Crystal record: Ba3SrAu2O4Br2 (Cm)

This crystal was derived from Ba2AuO2I (R-3m; itself a constructed crystal) by replacing 25% of the Ba by Sr in an ordered pattern, then replacing I by Br.

We optimised the atoms and lattice with plane-wave r2SCAN in our DFT code, keeping the symmetry. We then ran the hybrid HSE06 (our DFT code) on the result. For comparison we relaxed it with PBEsol (our DFT code).

Computing times, on virtual CPUs of a shared Intel Xeon server
Method | k-points | One run
r2SCAN (our DFT code) | 6×3×6 | 3.5 min on 2 CPUs
PBEsol (our DFT code) | 6×3×6 | 4.7 min on 1 CPU
MVS (VASP) | 6×3×6 | not given
r2SCAN (our DFT code, second run) | 6×3×6 | 2.4 min on 2 CPUs
HSE06 (our DFT code) | 3×2×3 | 3.4 min on 1 CPU
DD-r2SCANH+SOC (our DFT code) | 3×2×3 | 11 min on 6 CPUs
One run is the wall time to compute the 12-atom cell from scratch, at fixed geometry with those k-points, plus any analysis of its bands, orbitals and charges, which differs between methods. One run of DD-r2SCANH+SOC (our DFT code) leaves out the run for its permittivity.

The formation energy's elemental references include the Br2 molecule.

The crystal is monoclinic (Cm). Its primitive cell in extended XYZ format, in Å:
12
Lattice="2.1322 -3.6931 0 -6.4133 -3.7027 0.0053 0.0094 2.4675 -9.9107" pbc="T T T"
O -4.255 -4.918 -7.958
O -2.147 -1.24 -7.92
O 0.108 0.062 -2.059
O -2.249 -3.76 -2.013
Br -4.314 -2.491 -4.868
Br 0.046 -2.435 -4.894
Sr -4.281 -4.933 -2.617
Ba -2.138 -1.234 -2.524
Ba 0.01 0.006 -7.352
Ba -2.14 -3.697 -7.25
Au -6.341 -3.661 -0.054
Au -2.213 -3.74 -0.01

Property | Method and value
Band gap (eV) | r2SCAN gives 2.61, HSE06 gives 3.52, PBEsol gives 2.21
Formation energy (eV/atom) | r2SCAN gives −2.238, PBEsol gives −2.062
Volume per atom (Å³) | r2SCAN gives 26.08, PBEsol gives 25.25
Mean static permittivity | r2SCAN gives 8.3, PBEsol gives 9.0

In r2SCAN the gap is direct; the valence edge is mainly O p and Au d. The hybrid DD-r2SCANH+SOC in our DFT code disagrees on the band gap, giving 4.46 eV.

At 0 K, r2SCAN finds no imaginary vibration at the zone centre.